Relaxed point defects in PdAg (R-3m)

Each is one defect in a periodic cell, named by the atoms that it adds and removes. Nearby atoms may have rearranged, and its site needn't be the most stable one. Unless it was free, the lattice is the bulk crystal's, which may come from another functional.

One Pd vacancy (Ag25Pd24), relaxed in r2SCAN:
49
Lattice="-7.0614 -4.0769 4.617 0 8.1538 4.617 -7.0614 4.0769 -4.617" pbc="T T T"
Ag -8.458 3.271 -2.359
Ag -5.665 3.271 -2.359
Ag -7.061 5.689 -2.359
Pd -11.297 0 0
Pd -8.467 0 0
Pd -5.656 0 0
Pd -2.826 0 0
Pd -9.883 2.448 -0.006
Pd -4.24 2.448 -0.006
Pd -1.413 2.447 0
Pd -7.061 2.454 -0.02
Pd -8.467 4.889 -0.02
Pd -5.656 4.889 -0.02
Pd -2.828 4.898 0
Pd -7.061 7.335 -0.006
Pd -4.234 7.333 0
Pd -5.648 9.783 0
Ag -9.887 -0.818 2.309
Ag -7.061 -0.819 2.318
Ag -4.235 -0.818 2.309
Ag -11.302 1.629 2.299
Ag -8.472 1.633 2.309
Ag -5.65 1.633 2.309
Ag -2.821 1.629 2.299
Ag -12.714 4.077 2.309
Ag -9.883 4.077 2.309
Ag -7.061 4.077 2.309
Ag -4.239 4.077 2.309
Ag -1.409 4.077 2.309
Ag -11.302 6.525 2.318
Ag -8.472 6.521 2.309
Ag -5.65 6.521 2.309
Ag -2.821 6.525 2.318
Ag -9.887 8.972 2.309
Ag -7.061 8.973 2.299
Ag -4.235 8.972 2.309
Pd -5.648 -1.63 4.617
Pd -7.061 0.819 4.623
Pd -4.234 0.821 4.617
Pd -8.467 3.265 4.637
Pd -5.656 3.265 4.637
Pd -2.828 3.256 4.617
Pd -9.883 5.706 4.623
Pd -7.061 5.7 4.637
Pd -4.24 5.706 4.623
Pd -1.413 5.707 4.617
Ag -7.061 2.464 6.976
Ag -8.458 4.883 6.976
Ag -5.665 4.883 6.976
